Relaxed point defects in LaN (I4mm)

Each is one defect in a periodic cell, named by the atoms that it adds and removes. Nearby atoms may have rearranged, and its site needn't be the most stable one. Unless it was free, the lattice is the bulk crystal's, which may come from another functional.

One N vacancy (La27N26, charge +3), loosely relaxed in r2SCAN:
53
Lattice="-11.0616 0 0 0 -11.0616 0 -5.5308 -5.5308 8.2969" pbc="T T T"
N -5.521 -5.54 0.102
N -9.196 -9.255 0.307
N -5.496 -9.251 0.298
N -1.809 -9.253 0.3
N -9.179 -5.563 0.278
N -1.81 -5.57 0.29
N -9.199 -1.859 0.286
N -5.504 -1.883 0.281
N -1.804 -1.862 0.299
La -5.566 -5.495 2.607
La -5.553 -12.83 2.706
La -5.547 -9.211 2.714
La -9.118 -9.08 2.745
La -1.961 -9.103 2.75
La -9.289 -5.505 2.702
La -1.856 -5.509 2.705
La -9.111 -1.954 2.723
La -1.982 -1.947 2.737
N -7.383 -7.406 2.936
N -3.648 -7.412 2.922
N -7.381 -3.677 2.921
N -3.657 -3.677 2.945
N -7.436 -11.093 3.03
N -3.608 -11.091 3.021
N -11.035 -7.449 3.021
N -11.031 -3.626 3.038
La -11.094 -14.714 5.509
La -3.734 -14.715 5.489
La -7.406 -11.028 5.501
La -3.718 -11.024 5.497
La -11.095 -7.344 5.499
La -7.409 -7.33 5.481
La -3.732 -7.331 5.487
La -7.402 -3.656 5.483
N -12.839 -9.284 5.744
N -5.484 -12.991 5.784
N -12.84 -12.923 5.767
N -9.193 -12.928 5.78
La -11.089 -11.036 5.778
N -9.201 -9.286 5.777
N -5.47 -9.211 5.791
N -12.912 -5.593 5.781
N -9.129 -5.578 5.786
N -5.52 -5.545 5.812
La -12.98 -12.904 8.244
La -12.965 -9.164 8.24
La -12.949 -5.497 8.245
La -5.557 -5.501 8.185
La -9.232 -16.561 8.264
La -9.211 -12.913 8.26
La -5.563 -12.896 8.259
La -5.56 -9.173 8.256
La -9.218 -9.142 8.255

One N vacancy (La27N26, charge +2, atomic moments summing to 0.3 μB), loosely relaxed in r2SCAN:
53
Lattice="-11.0616 0 0 0 -11.0616 0 -5.5308 -5.5308 8.2969" pbc="T T T"
N -5.5 -5.559 0.16
N -9.189 -9.256 0.281
N -5.492 -9.26 0.278
N -1.807 -9.254 0.272
N -9.177 -5.561 0.272
N -1.803 -5.572 0.276
N -9.193 -1.87 0.269
N -5.499 -1.884 0.269
N -1.804 -1.869 0.277
La -5.557 -12.844 2.713
La -5.549 -9.192 2.712
La -9.148 -9.105 2.719
La -1.942 -9.118 2.714
La -9.281 -5.504 2.715
La -5.576 -5.487 2.658
La -1.865 -5.512 2.709
La -9.149 -1.913 2.702
La -1.957 -1.913 2.714
N -7.405 -11.094 3.027
N -3.621 -11.088 3.017
N -11.032 -7.44 3.014
N -7.378 -7.407 2.957
N -3.651 -7.407 2.983
N -11.028 -3.655 3.029
N -7.38 -3.681 2.987
N -3.652 -3.685 2.961
La -11.094 -14.707 5.499
La -7.413 -14.713 5.498
La -3.732 -14.715 5.483
La -7.417 -11.027 5.498
La -3.72 -11.029 5.494
La -11.095 -7.342 5.489
La -7.408 -7.331 5.479
La -3.729 -7.332 5.49
La -11.099 -11.024 5.673
N -5.48 -12.973 5.779
N -12.846 -12.924 5.787
N -9.186 -12.938 5.797
N -12.838 -9.287 5.779
N -9.2 -9.277 5.791
N -5.482 -9.238 5.782
N -12.885 -5.58 5.779
N -9.151 -5.584 5.782
N -5.499 -5.563 5.803
La -12.959 -9.163 8.246
La -5.565 -5.494 8.197
La -12.936 -16.557 8.253
La -9.244 -16.559 8.263
La -12.96 -12.885 8.254
La -9.236 -12.89 8.259
La -5.563 -12.878 8.26
La -9.235 -9.16 8.258
La -5.57 -9.187 8.257

One La vacancy (La26N27, charge -3), loosely relaxed in r2SCAN:
53
Lattice="-11.0616 0 0 0 -11.0616 0 -5.5308 -5.5308 8.2969" pbc="T T T"
N -5.522 -9.252 0.24
N -9.24 -5.535 0.232
N -1.807 -5.539 0.24
N -5.531 -1.823 0.233
N -9.021 -9.025 0.316
N -2.045 -9.019 0.323
N -5.531 -5.532 0.345
N -9.035 -2.025 0.315
N -2.036 -2.042 0.317
La -9.26 -12.861 2.712
La -1.851 -12.858 2.719
La -9.267 -9.212 2.716
La -5.556 -9.19 2.689
La -1.847 -9.215 2.714
La -9.25 -5.506 2.682
La -1.871 -5.502 2.688
La -5.555 -1.81 2.682
La -5.552 -5.511 2.825
N -7.325 -11.088 2.999
N -3.683 -11.091 3.014
N -11.032 -7.377 3.015
N -7.382 -7.438 3.043
N -3.617 -7.442 3.049
N -11.033 -3.735 3
N -7.38 -3.68 3.047
N -3.626 -3.68 3.045
N -11.034 -11.09 3.214
N -5.485 -5.576 5.299
La -11.094 -14.728 5.51
La -11.081 -11.042 5.53
La -7.398 -11.03 5.509
La -3.724 -11.019 5.514
La -11.1 -7.333 5.515
La -7.379 -7.323 5.497
La -3.743 -7.32 5.505
La -7.379 -3.68 5.497
La -3.74 -3.684 5.499
N -9.17 -12.954 5.748
N -12.851 -12.977 5.754
N -5.487 -12.95 5.798
N -9.146 -9.271 5.753
N -12.871 -9.247 5.765
N -5.49 -9.25 5.805
N -12.873 -5.572 5.805
N -9.168 -5.572 5.8
La -13.034 -16.573 8.284
La -9.12 -16.576 8.276
La -5.55 -13.006 8.274
La -12.915 -12.881 8.265
La -9.237 -12.884 8.257
La -12.906 -9.222 8.274
La -9.245 -9.21 8.265
La -5.547 -9.09 8.284

One interstitial N atom (La27N28, charge +1), loosely relaxed in r2SCAN:
55
Lattice="-11.0616 0 0 0 -11.0616 0 -5.5308 -5.5308 8.2969" pbc="T T T"
La -7.459 -7.383 -0.001
La -3.68 -3.606 -0.001
N -1.848 -9.217 0.18
N -5.497 -5.568 0.169
N -9.154 -9.273 0.269
N -5.49 -9.268 0.286
N -9.184 -5.564 0.279
N -1.793 -5.573 0.282
N -9.183 -1.879 0.33
N -5.503 -1.882 0.28
N -1.788 -1.911 0.271
N -11.345 -10.782 2.363
La -5.491 -12.847 2.736
La -5.613 -9.208 2.739
La -2 -9.063 2.682
La -9.276 -5.568 2.736
La -5.573 -5.494 2.694
La -1.854 -5.446 2.736
La -1.84 -12.86 2.755
La -9.267 -9.227 2.752
La -9.09 -1.973 2.773
N -7.312 -11.093 3.033
N -3.633 -11.073 3.049
N -7.388 -7.392 2.983
N -3.7 -7.362 3
N -11.032 -3.748 3.035
N -7.353 -3.709 2.957
N -3.675 -3.679 2.984
N -11.05 -7.43 3.05
N -10.786 -11.341 3.347
La -11.09 -14.725 5.511
La -7.407 -14.719 5.512
La -3.695 -14.686 5.483
La -7.408 -11.035 5.508
La -3.713 -11.013 5.517
La -7.433 -7.367 5.484
La -11.111 -7.345 5.517
La -3.741 -7.328 5.493
N -5.48 -5.582 5.732
N -12.863 -12.958 5.834
N -9.151 -12.974 5.815
N -5.493 -12.965 5.797
La -11.088 -11.035 5.781
N -12.838 -9.286 5.795
N -9.167 -9.255 5.833
N -5.482 -9.246 5.783
N -12.885 -5.583 5.784
N -9.158 -5.574 5.798
La -5.593 -5.469 8.179
La -12.949 -16.57 8.267
La -9.264 -16.552 8.254
La -9.235 -12.887 8.261
La -5.575 -12.864 8.252
La -12.954 -9.176 8.275
La -5.549 -9.175 8.265

One interstitial N atom (La27N28, charge +3), loosely relaxed in r2SCAN:
55
Lattice="-11.0616 0 0 0 -11.0616 0 -5.5308 -5.5308 8.2969" pbc="T T T"
La -3.714 -11.056 0.004
La -11.011 -11.01 0.012
N -9.253 -9.333 0.068
N -1.779 -5.771 0.091
La -0.115 -3.723 0.079
N -5.486 -9.346 0.239
N -9.192 -5.587 0.216
N -5.532 -5.601 0.227
N -5.6 -1.887 0.24
N -1.834 -9.346 0.29
N -9.298 -1.932 0.311
N -2.209 -2.237 0.776
N -2.316 -3.322 1.563
N -3.347 -3.46 2.42
La -12.811 -5.519 2.634
La -5.597 -12.838 2.747
La -9.226 -9.208 2.719
La -5.544 -9.222 2.694
La -1.9 -9.07 2.722
La -5.57 -5.58 2.692
La -9.207 -5.519 2.713
La -9.229 -12.912 2.779
N -10.971 -11.046 2.976
N -7.281 -11.046 2.995
N -11.001 -7.396 2.968
N -7.27 -7.342 2.98
N -3.615 -7.259 3.032
N -7.214 -3.708 3.035
N -3.665 -10.966 3.138
N -10.866 -3.766 3.107
La -12.891 -12.52 3.216
La -7.398 -7.376 5.404
La -11.136 -7.286 5.441
La -7.413 -11.055 5.536
La -11.046 -10.962 5.489
La -3.74 -7.321 5.515
La -11.026 -3.692 5.531
La -7.364 -3.708 5.504
La -14.765 -14.757 5.6
La -3.824 -10.932 5.605
N -9.206 -9.26 5.616
N -12.883 -13.008 5.706
N -5.428 -12.993 5.714
N -9.172 -12.925 5.787
N -12.809 -9.269 5.81
N -9.139 -5.66 5.848
N -12.913 -5.551 5.791
N -5.465 -5.551 5.829
N -5.566 -9.212 5.945
La -9.611 -9.231 8.034
La -12.898 -12.852 8.205
La -9.208 -12.902 8.228
La -5.535 -12.916 8.224
La -13.055 -9.149 8.261
La -12.903 -5.524 8.255

One interstitial N atom (La27N28, charge -1), loosely relaxed in r2SCAN:
55
Lattice="-11.0616 0 0 0 -11.0616 0 -5.5308 -5.5308 8.2969" pbc="T T T"
La -7.437 -7.376 0.035
La -3.688 -7.372 0.02
La -3.686 -3.627 0.032
La -7.437 -3.626 0.051
N -9.168 -1.892 0.143
N -9.131 -9.227 0.166
N -1.874 -9.19 0.2
N -1.84 -1.933 0.17
N -5.493 -9.283 0.291
N -9.209 -5.567 0.301
N -5.475 -5.585 0.275
N -1.778 -5.568 0.294
N -5.496 -1.858 0.293
N -11.068 -11.052 2.161
La -5.549 -12.846 2.738
La -5.556 -9.172 2.738
La -9.278 -5.512 2.747
La -1.887 -5.511 2.742
La -12.885 -12.843 2.759
La -9.284 -12.845 2.759
La -12.885 -9.238 2.756
La -9.281 -9.236 2.759
La -5.574 -5.491 2.777
N -7.378 -11.115 3.026
N -3.629 -11.118 3.027
N -11.005 -7.434 3.022
N -7.365 -7.439 2.982
N -3.614 -7.449 2.994
N -11.013 -3.691 3.023
N -7.377 -3.687 2.986
N -3.623 -3.7 2.979
N -11.052 -11.072 3.534
La -11.099 -14.709 5.507
La -7.431 -14.696 5.5
La -3.712 -14.697 5.496
La -7.415 -11.03 5.512
La -3.697 -11.02 5.519
La -11.101 -7.364 5.51
La -3.708 -7.358 5.514
La -7.429 -7.345 5.499
N -5.475 -5.586 5.588
N -9.158 -12.968 5.836
N -5.496 -12.936 5.787
La -11.09 -11.038 5.79
N -5.498 -9.291 5.766
N -12.833 -5.571 5.766
N -9.192 -5.563 5.79
N -12.895 -12.99 5.854
N -12.897 -9.224 5.871
N -9.134 -9.231 5.852
La -5.576 -5.491 8.202
La -12.938 -16.557 8.255
La -9.246 -16.553 8.26
La -5.571 -12.877 8.258
La -5.567 -9.177 8.255

One interstitial N atom (La27N28, charge -3), relaxed in r2SCAN:
55
Lattice="-11.0616 0 0 0 -11.0616 0 -5.5308 -5.5308 8.2969" pbc="T T T"
La -7.393 -11.059 0.003
La -3.713 -3.665 0.004
La -0.02 -3.665 0.017
N -9.127 -9.214 0.309
N -5.599 -9.229 0.287
N -1.848 -9.224 0.286
N -9.208 -5.53 0.27
N -5.545 -5.532 0.286
N -9.197 -1.872 0.294
N -5.548 -1.851 0.294
N -1.881 -3.632 1.351
La -5.594 -9.195 2.739
La -1.873 -9.177 2.712
La -1.87 -5.431 2.695
La -1.864 -1.836 2.72
La -9.239 -12.895 2.786
La -5.546 -12.895 2.785
La -9.218 -9.2 2.764
La -9.234 -5.508 2.781
La -5.561 -5.5 2.786
N -11.043 -11.088 3.024
N -7.359 -11.098 3.025
N -3.676 -11.087 3.032
N -11.05 -7.409 3.021
N -7.359 -7.427 3.019
N -3.676 -7.419 3.009
N -7.376 -3.713 3.054
N -10.832 -3.737 3.204
N -3.925 -3.737 3.228
La -11.086 -14.726 5.541
La -7.41 -14.708 5.493
La -3.717 -14.728 5.546
La -11.098 -11.024 5.48
La -3.719 -11.026 5.494
La -11.096 -7.342 5.478
La -3.725 -7.346 5.477
La -7.402 -11.047 5.603
La -7.405 -7.321 5.603
N -9.218 -12.974 5.742
N -9.193 -9.262 5.744
N -9.231 -5.542 5.729
N -5.47 -12.954 5.755
N -12.863 -12.897 5.773
N -5.483 -9.264 5.762
N -12.873 -9.248 5.795
N -12.877 -5.615 5.8
N -5.454 -5.56 5.757
N -7.372 -11.437 8.144
N -7.377 -6.966 8.085
La -9.238 -12.894 8.246
La -9.235 -5.499 8.237
La -5.553 -16.557 8.252
La -12.917 -12.883 8.282
La -5.547 -12.906 8.26
La -12.932 -9.195 8.286

One interstitial N atom (La27N28, charge +2, atomic moments summing to 0.7 μB), loosely relaxed in r2SCAN:
55
Lattice="-11.0616 0 0 0 -11.0616 0 -5.5308 -5.5308 8.2969" pbc="T T T"
La -3.705 -11.063 0.014
La -11.031 -11.03 0.027
N -9.259 -9.343 0.084
N -1.78 -5.791 0.089
La -0.122 -3.709 0.08
N -9.197 -5.583 0.234
N -5.559 -5.625 0.229
N -5.615 -1.89 0.22
N -5.504 -9.337 0.255
N -1.836 -9.34 0.288
N -9.297 -1.93 0.308
N -2.186 -2.113 0.674
N -2.293 -3.265 1.502
N -3.424 -3.441 2.368
La -1.777 -5.468 2.604
La -5.57 -12.862 2.722
La -9.241 -9.215 2.725
La -5.554 -9.238 2.698
La -1.894 -9.083 2.73
La -5.57 -5.577 2.678
La -9.21 -5.523 2.725
La -9.226 -1.854 2.776
N -7.283 -11.053 2.992
N -10.956 -11.041 3.024
N -11.005 -7.39 2.959
N -7.274 -7.354 3.011
N -3.603 -7.248 3.022
N -7.219 -3.701 3.041
La -12.871 -12.601 3.14
N -3.656 -10.975 3.145
N -10.855 -3.765 3.135
La -7.412 -7.387 5.432
La -11.136 -7.29 5.437
La -11.031 -14.748 5.542
La -7.413 -11.061 5.534
La -11.066 -10.964 5.496
La -3.75 -7.312 5.501
La -7.356 -3.708 5.505
La -14.758 -14.758 5.612
La -3.805 -10.957 5.591
N -9.19 -9.269 5.618
N -12.873 -12.988 5.731
N -5.422 -13.003 5.724
N -9.156 -12.942 5.784
N -12.833 -9.24 5.803
N -12.911 -5.557 5.796
N -9.144 -5.645 5.849
N -5.552 -9.219 5.938
N -5.461 -5.539 5.852
La -9.555 -9.238 8.093
La -12.904 -12.865 8.218
La -9.204 -12.911 8.234
La -5.532 -12.923 8.236
La -13.052 -9.156 8.266
La -12.9 -5.532 8.268

One interstitial La atom (La28N27, charge +3), loosely relaxed in r2SCAN:
55
Lattice="-11.0616 0 0 0 -11.0616 0 -5.5308 -5.5308 8.2969" pbc="T T T"
La -7.4 -3.648 0.014
N -1.805 -1.881 0.097
N -9.157 -9.242 0.234
N -5.511 -9.247 0.209
N -9.188 -5.553 0.232
N -5.528 -5.557 0.212
N -1.805 -5.571 0.161
N -9.169 -1.86 0.221
N -5.545 -1.856 0.212
N -1.818 -9.239 0.288
La -1.831 -3.7 1.52
La -9.248 -12.857 2.702
La -9.226 -9.171 2.736
La -5.605 -9.186 2.719
La -1.886 -9.208 2.71
La -9.252 -5.502 2.701
La -5.58 -5.498 2.697
La -5.567 -1.806 2.71
N -7.358 -11.13 3.019
N -7.35 -7.357 3.016
N -11.034 -3.698 2.993
N -7.351 -3.712 2.998
N -3.655 -3.712 3.023
N -11.035 -11.05 3.077
N -3.683 -11.021 3.068
N -3.689 -7.461 3.09
N -11.042 -7.419 3.103
La -12.93 -12.527 3.191
La -12.949 -5.92 3.177
La -11.058 -14.715 5.514
La -7.421 -14.703 5.489
La -3.775 -14.722 5.519
La -11.06 -10.997 5.526
La -7.41 -11.036 5.492
La -3.764 -11.004 5.514
La -3.777 -7.356 5.533
La -7.41 -7.311 5.503
La -11.05 -7.354 5.558
N -12.866 -12.926 5.666
N -9.216 -9.254 5.664
N -5.482 -9.248 5.655
N -12.866 -5.627 5.651
N -9.193 -12.948 5.813
N -5.498 -12.93 5.798
N -9.2 -5.554 5.826
N -5.484 -5.556 5.834
N -12.887 -9.287 5.87
La -16.279 -9.173 7.978
La -9.56 -9.184 8
La -12.934 -16.536 8.231
La -12.95 -12.88 8.222
La -9.238 -16.557 8.279
La -5.582 -16.558 8.284
La -9.243 -12.878 8.265
La -5.584 -12.875 8.27

N in place of one La atom (La26N28, charge -2, atomic moments summing to 1.3 μB), loosely relaxed in r2SCAN:
54
Lattice="-11.0616 0 0 0 -11.0616 0 -5.5308 -5.5308 8.2969" pbc="T T T"
N -5.475 -9.22 0.172
N -9.009 -9.002 0.211
N -9.223 -5.47 0.174
N -5.381 -5.371 0.228
N -1.753 -5.43 0.249
N -5.422 -1.782 0.244
N -2.035 -8.979 0.324
N -9.007 -2.014 0.316
N -1.808 -1.81 0.688
La -9.292 -9.235 2.646
La -9.283 -12.859 2.718
La -5.543 -12.851 2.704
La -5.546 -9.184 2.671
La -1.856 -9.22 2.72
La -9.249 -5.49 2.672
La -1.855 -5.482 2.71
N -7.342 -7.424 2.828
La -5.518 -5.458 2.779
N -7.317 -11.07 2.977
N -10.989 -7.388 2.997
N -3.605 -7.431 3.039
N -10.997 -3.745 3.042
N -7.364 -3.684 3.031
La -12.918 -12.854 3.09
N -3.68 -11.074 3.06
N -3.586 -3.671 3.097
N -10.992 -11.067 3.259
N -5.468 -5.539 5.21
La -7.411 -7.323 5.321
La -11.066 -14.749 5.545
La -7.39 -11.021 5.484
La -11.098 -7.331 5.494
La -3.759 -7.317 5.493
La -7.379 -3.681 5.484
La -11.034 -10.99 5.587
La -3.736 -10.997 5.559
La -3.78 -3.726 5.575
N -12.817 -12.949 5.696
N -5.466 -9.251 5.739
N -9.133 -9.239 5.749
N -9.136 -12.931 5.765
N -5.497 -12.932 5.819
N -12.863 -9.209 5.781
N -12.872 -5.579 5.827
N -9.19 -5.526 5.754
N -7.267 -7.258 7.747
La -9.195 -16.479 8.267
La -5.569 -13.01 8.267
La -12.922 -12.875 8.27
La -9.22 -12.846 8.255
La -16.501 -9.165 8.258
La -12.863 -9.188 8.27
La -9.213 -9.2 8.261
La -13.043 -5.529 8.278

N in place of one La atom (La26N28, charge -4), loosely relaxed in r2SCAN:
54
Lattice="-11.0616 0 0 0 -11.0616 0 -5.5308 -5.5308 8.2969" pbc="T T T"
N -2.167 -8.899 0.042
N -1.207 -9.859 0.14
N -5.536 -9.272 0.232
N -1.793 -5.527 0.233
N -8.906 -9.095 0.327
N -9.216 -5.583 0.259
N -1.967 -2.16 0.33
N -5.486 -1.849 0.262
N -5.56 -5.503 0.35
N -8.999 -2.065 0.381
La -1.754 -9.307 2.592
La -9.227 -9.268 2.694
La -5.531 -9.223 2.67
La -9.189 -5.527 2.708
La -1.845 -5.538 2.67
La -5.533 -1.872 2.71
La -12.858 -1.841 2.698
La -5.538 -5.53 2.835
La -9.205 -1.865 2.779
N -3.653 -7.414 2.927
N -7.311 -11.096 3.015
N -3.65 -11.066 2.967
N -11.057 -7.411 2.971
N -11.033 -3.758 3.015
N -7.405 -7.425 3.07
N -7.389 -3.671 3.119
N -3.642 -3.663 3.068
N -11.042 -11.085 3.23
N -5.37 -5.694 5.263
La -3.673 -7.387 5.407
La -11.044 -11.085 5.523
La -3.681 -11.069 5.469
La -7.364 -11.048 5.521
La -11.06 -7.389 5.474
La -7.317 -7.331 5.534
La -3.731 -3.752 5.531
La -11.078 -3.695 5.519
La -7.367 -14.763 5.677
N -12.851 -13.003 5.738
N -9.196 -12.928 5.697
N -12.854 -9.275 5.747
N -9.122 -9.278 5.734
N -5.454 -12.957 5.817
N -5.454 -9.276 5.77
N -12.846 -5.609 5.768
N -9.175 -5.612 5.815
La -12.882 -9.247 8.249
La -16.572 -12.999 8.277
La -12.893 -12.908 8.256
La -9.291 -12.834 8.296
La -9.217 -9.231 8.253
La -16.566 -9.113 8.274
La -13.017 -5.557 8.272
La -9.128 -5.558 8.276

N in place of one La atom (La26N28, charge -3, atomic moments summing to 0.7 μB), loosely relaxed in r2SCAN:
54
Lattice="-11.0616 0 0 0 -11.0616 0 -5.5308 -5.5308 8.2969" pbc="T T T"
N -5.487 -9.211 0.19
N -9.017 -9.01 0.225
N -9.22 -5.477 0.167
N -5.396 -5.385 0.24
N -1.766 -5.438 0.24
N -5.444 -1.781 0.238
N -2.016 -8.997 0.321
N -9.023 -1.998 0.318
N -1.849 -1.854 0.716
La -5.522 -12.854 2.704
La -9.264 -12.847 2.728
La -9.274 -9.217 2.652
La -5.526 -9.191 2.706
La -1.838 -9.222 2.724
La -9.252 -5.47 2.666
La -1.859 -5.483 2.703
N -7.36 -7.421 2.832
La -5.525 -5.483 2.795
La -12.916 -12.859 3.049
N -7.318 -11.083 2.971
N -10.999 -7.38 2.991
N -3.584 -7.411 3.028
N -10.992 -3.739 3.045
N -7.351 -3.672 3.02
N -3.698 -11.041 3.058
N -3.604 -3.68 3.098
N -11.001 -11.066 3.248
N -5.462 -5.53 5.226
La -7.393 -7.323 5.379
La -11.045 -14.753 5.542
La -7.388 -11.017 5.485
La -11.087 -7.325 5.498
La -3.747 -7.323 5.489
La -7.378 -3.687 5.48
La -3.768 -14.776 5.578
La -11.035 -11.003 5.578
La -3.727 -10.998 5.576
N -5.462 -9.25 5.646
N -12.836 -12.935 5.713
N -9.155 -9.245 5.745
N -9.222 -5.483 5.706
N -9.13 -12.924 5.768
N -5.504 -12.927 5.821
N -12.855 -9.198 5.777
N -12.871 -5.572 5.823
N -7.314 -7.315 7.722
La -9.077 -16.569 8.279
La -5.563 -12.985 8.269
La -12.905 -12.889 8.281
La -9.225 -12.888 8.258
La -12.893 -9.192 8.267
La -9.213 -9.201 8.266
La -16.572 -9.066 8.281
La -13.001 -5.52 8.274

La in place of one N atom (La28N26, charge +2, atomic moments summing to 1.3 μB), loosely relaxed in r2SCAN:
54
Lattice="-11.0616 0 0 0 -11.0616 0 -5.5308 -5.5308 8.2969" pbc="T T T"
N -9.243 -1.819 0.199
N -9.22 -9.238 0.29
N -5.513 -9.216 0.257
N -1.833 -9.228 0.333
N -1.845 -5.551 0.257
N -9.187 -5.535 0.251
N -5.522 -1.873 0.251
N -1.822 -1.839 0.289
La -5.525 -5.54 2.649
La -11.08 -11.039 2.669
La -5.543 -9.248 2.71
La -9.261 -5.526 2.699
La -1.81 -5.516 2.71
La -9.047 -2.014 2.741
La -5.536 -1.799 2.699
La -9.045 -9.026 2.771
La -2.048 -9.012 2.795
La -2.035 -2.02 2.77
N -7.384 -3.677 2.939
N -7.312 -11.068 3.029
N -3.768 -11.058 3.033
N -7.368 -7.363 2.985
N -11.065 -7.292 3.031
N -3.713 -7.345 2.962
N -11.053 -3.748 3.03
N -3.701 -3.697 2.986
La -7.383 -11.053 5.494
La -3.714 -11.046 5.501
La -7.396 -7.363 5.483
La -3.697 -7.364 5.509
La -11.076 -7.347 5.498
La -11.072 -3.678 5.493
La -7.391 -3.671 5.457
La -3.696 -3.665 5.485
La -11.068 -11.054 5.743
N -5.524 -5.536 5.687
N -12.904 -12.965 5.788
N -5.51 -12.988 5.827
N -9.175 -12.949 5.767
N -12.916 -9.207 5.75
N -9.158 -9.219 5.786
N -5.494 -9.216 5.826
N -12.906 -5.568 5.824
N -9.136 -5.551 5.828
La -5.539 -5.52 7.995
La -12.942 -12.924 8.231
La -9.195 -12.929 8.221
La -12.933 -9.185 8.239
La -9.194 -9.18 8.229
La -9.209 -16.572 8.296
La -5.55 -12.915 8.294
N -11.051 -11.068 8.274
La -5.541 -9.199 8.285
La -12.923 -5.522 8.282

La in place of one N atom (La28N26, charge +6), loosely relaxed in r2SCAN:
54
Lattice="-11.0616 0 0 0 -11.0616 0 -5.5308 -5.5308 8.2969" pbc="T T T"
La -0.035 -3.563 0.042
La -7.495 -11.028 0.051
La -3.552 -11.038 0.061
La -11.089 -7.51 0.056
N -5.515 -9.149 0.327
N -9.116 -5.536 0.303
N -1.911 -5.547 0.337
N -5.527 -1.952 0.297
N -9.493 -9.499 0.446
N -9.468 -1.594 0.411
N -1.566 -9.497 0.486
N -1.555 -1.561 0.453
La -11.081 -11.046 1.626
La -5.529 -9.253 2.708
La -12.871 -5.535 2.719
La -9.269 -5.517 2.699
La -5.534 -5.527 2.705
La -5.54 -1.793 2.691
La -9.026 -2.033 2.828
La -9.031 -9.024 2.865
La -2.028 -9.034 2.933
N -7.393 -7.395 2.934
N -3.664 -7.399 2.919
N -7.385 -3.675 2.935
N -3.667 -3.668 2.93
La -2.04 -2.029 2.869
N -7.462 -11.072 3.136
N -3.618 -11.085 3.147
N -11.037 -7.444 3.143
N -11.049 -3.596 3.128
N -5.552 -5.512 5.074
La -7.44 -7.425 5.411
La -3.636 -7.424 5.439
La -7.424 -3.634 5.395
La -3.639 -3.622 5.406
La -11.061 -14.715 5.586
La -7.411 -11.055 5.595
La -3.755 -11.056 5.608
La -11.066 -7.295 5.601
La -11.082 -11.047 5.718
N -12.913 -9.206 5.73
N -12.874 -12.938 5.79
N -9.236 -12.888 5.791
N -9.195 -9.249 5.79
N -5.497 -13.11 5.925
N -5.494 -9.066 5.927
N -13.061 -5.564 5.935
N -9.011 -5.562 5.928
La -5.509 -5.54 7.244
N -11.072 -11.047 8.143
La -12.933 -9.196 8.238
La -12.914 -12.876 8.26
La -9.216 -12.907 8.264
La -9.239 -9.209 8.258

La in place of one N atom (La28N26, charge +3, atomic moments summing to 0.4 μB), relaxed in r2SCAN:
54
Lattice="-11.0616 0 0 0 -11.0616 0 -5.5308 -5.5308 8.2969" pbc="T T T"
La -7.443 -11.054 0.028
La -3.581 -11.06 0.042
La -11.063 -7.48 0.041
La -11.07 -3.615 0.029
N -5.53 -9.17 0.304
N -9.192 -5.513 0.289
N -1.891 -5.531 0.305
N -5.545 -1.869 0.287
N -9.421 -1.639 0.311
N -9.481 -9.466 0.416
N -1.594 -1.577 0.416
N -1.633 -9.428 0.466
La -11.146 -10.979 1.671
La -5.541 -12.856 2.706
La -5.522 -9.262 2.728
La -5.503 -5.561 2.717
La -12.86 -5.539 2.73
La -9.263 -5.518 2.709
La -9.068 -9.065 2.846
La -9.097 -1.963 2.806
La -1.999 -1.996 2.846
La -1.993 -9.066 2.92
N -7.451 -3.608 2.936
N -7.412 -7.421 2.952
N -3.659 -7.402 2.976
N -3.643 -3.652 2.952
N -7.395 -11.067 3.132
N -3.697 -11.076 3.137
N -11.045 -7.362 3.134
N -11.055 -3.666 3.132
N -5.558 -5.503 5.088
La -14.683 -7.439 5.438
La -7.433 -7.427 5.396
La -7.415 -3.647 5.379
La -3.632 -3.624 5.397
La -11.056 -14.757 5.576
La -14.778 -11.072 5.588
La -7.369 -11.066 5.577
La -11.055 -7.346 5.585
La -11.046 -11.073 5.72
N -12.91 -12.925 5.845
N -9.224 -12.901 5.82
N -12.938 -9.188 5.781
N -9.198 -9.209 5.846
N -5.527 -13.045 5.9
N -5.529 -9.116 5.899
N -13.009 -5.531 5.898
N -9.079 -5.537 5.9
La -5.452 -5.605 7.274
N -11.068 -11.052 8.249
La -12.886 -12.895 8.285
La -9.184 -12.939 8.276
La -12.91 -9.211 8.275
La -9.223 -9.234 8.284

La in place of one N atom (La28N26, charge +1, atomic moments summing to 0.7 μB), loosely relaxed in r2SCAN:
54
Lattice="-11.0616 0 0 0 -11.0616 0 -5.5308 -5.5308 8.2969" pbc="T T T"
N -5.536 -5.527 0.046
N -9.207 -1.854 0.009
N -5.528 -1.838 0.245
N -9.206 -9.195 0.279
N -5.539 -9.208 0.251
N -1.929 -9.13 0.304
N -9.222 -5.533 0.251
N -1.852 -5.521 0.256
N -1.866 -1.858 0.279
La -5.511 -5.547 2.611
La -5.519 -9.247 2.703
La -9.258 -5.526 2.7
La -1.809 -5.541 2.709
La -5.536 -1.807 2.694
La -11.08 -11.048 2.804
La -9.033 -9.035 2.769
La -2.03 -9.034 2.791
La -9.078 -1.978 2.772
La -2.029 -2.024 2.769
N -7.398 -3.665 2.921
N -7.31 -11.069 3.017
N -3.772 -11.067 3.025
N -7.356 -7.364 2.985
N -11.056 -7.294 3.02
N -3.72 -7.338 2.956
N -11.052 -3.745 3.012
N -3.695 -3.704 2.985
La -7.368 -11.053 5.482
La -3.7 -11.053 5.497
La -11.07 -7.359 5.491
La -7.364 -7.35 5.498
La -11.071 -3.699 5.475
La -7.374 -3.687 5.456
La -3.708 -3.693 5.498
La -14.733 -7.391 5.575
N -9.14 -12.987 5.731
N -5.509 -12.957 5.806
N -12.914 -12.943 5.769
La -11.054 -11.064 5.761
N -12.952 -9.17 5.764
N -9.179 -9.205 5.769
N -5.541 -9.227 5.805
N -9.164 -5.553 5.811
N -12.897 -5.524 5.81
N -5.539 -5.52 5.835
La -5.506 -5.557 8.144
La -12.941 -12.942 8.223
La -9.178 -12.943 8.184
La -9.183 -9.186 8.222
La -9.193 -16.571 8.283
La -5.551 -12.926 8.277
La -12.922 -9.199 8.261
La -5.527 -9.224 8.267
La -12.9 -5.533 8.273
